Relaxed point defects in TiW4 (I4/mmm)

Each is one defect in a periodic cell, named by the atoms that it adds and removes. Nearby atoms may have rearranged, and its site needn't be the most stable one. Unless it was free, the lattice is the bulk crystal's, which may come from another functional.

Cu in place of one Ti atom (CuTi9W40), relaxed in r2SCAN:
50
Lattice="1.5815 -4.7444 7.9249 -1.5815 4.7444 7.9249 -9.4889 -3.163 0" pbc="T T T"
Cu -9.484 -3.16 0.002
W -7.925 -1.602 1.593
W -4.74 -1.579 1.63
W -1.554 -1.556 1.592
W -9.484 -3.161 3.136
W -6.329 -3.161 3.14
W -3.15 0.004 3.138
W -7.904 -4.75 4.776
W -4.734 -4.738 4.778
W -7.9 -1.587 4.764
W -4.739 -1.578 4.784
W -1.58 -1.571 4.765
W -4.746 1.58 4.777
W -1.575 1.592 4.776
W -9.484 -3.159 6.29
W -6.321 -3.168 6.298
W -3.151 -3.155 6.304
W 0.027 -3.179 6.332
W -9.505 0.022 6.332
W -6.328 -0.002 6.304
W -3.159 0.011 6.297
Ti -7.904 -4.723 7.927
Ti -4.751 -4.75 7.927
Ti -1.595 -4.736 7.927
Ti -7.909 -1.571 7.927
Ti -4.739 -1.578 7.927
Ti -1.569 -1.586 7.927
Ti -7.882 1.58 7.927
Ti -4.728 1.593 7.927
Ti -1.574 1.567 7.927
W -3.151 -3.155 9.549
W 0.026 -3.179 9.521
W -9.505 0.022 9.521
W -6.328 -0.002 9.549
W -9.484 -3.16 9.564
W -6.321 -3.168 9.556
W -3.158 0.011 9.556
W -7.903 -4.749 11.077
W -4.734 -4.738 11.076
W -7.899 -1.586 11.089
W -4.74 -1.579 11.07
W -1.58 -1.571 11.088
W -4.746 1.58 11.077
W -1.575 1.592 11.076
W -9.484 -3.161 12.717
W -6.33 -3.162 12.714
W -3.149 0.005 12.715
W -4.74 -1.579 14.223
W -7.926 -1.602 14.26
W -1.553 -1.556 14.262

Cu in place of one W atom (CuTi10W39), relaxed in r2SCAN:
50
Lattice="1.5815 -4.7444 7.9249 -1.5815 4.7444 7.9249 -9.4889 -3.163 0" pbc="T T T"
Ti 0 0 0.006
W -7.909 -1.587 1.628
W -4.744 -1.581 1.613
W -1.58 -1.575 1.628
W -6.336 -3.165 3.144
W -3.153 0.002 3.144
W 0 0 3.194
W -7.905 -4.748 4.783
W -4.752 -4.742 4.777
W -7.905 -1.581 4.784
W -4.744 -1.581 4.779
W -1.584 -1.582 4.784
W -4.737 1.579 4.777
W -1.584 1.585 4.783
W -6.349 -3.166 6.293
W -3.163 -3.158 6.293
W 0.001 -3.139 6.296
W -9.49 -0.024 6.296
W -6.326 -0.005 6.293
W -3.14 0.003 6.293
Cu 0 0 6.376
Ti -7.895 -4.762 7.944
Ti -4.75 -4.751 7.913
Ti -1.586 -4.735 7.918
Ti -7.892 -1.57 7.936
Ti -4.744 -1.581 7.914
Ti -1.597 -1.593 7.936
Ti -7.903 1.572 7.918
Ti -4.739 1.588 7.913
Ti -1.594 1.599 7.944
W -6.329 -3.166 9.54
W -3.167 -3.161 9.543
W -0.002 -3.159 9.549
W -9.487 -0.004 9.549
W -6.322 -0.002 9.543
W -3.16 0.003 9.54
W 0 0 9.547
W -7.907 -4.753 11.067
W -4.736 -4.743 11.062
W -7.906 -1.588 11.061
W -4.744 -1.581 11.063
W -1.583 -1.575 11.061
W -4.753 1.58 11.062
W -1.582 1.59 11.067
W -6.329 -3.172 12.701
W -3.16 0.009 12.701
W 0 0 12.707
W -7.911 -1.584 14.223
W -4.744 -1.581 14.214
W -1.577 -1.579 14.223
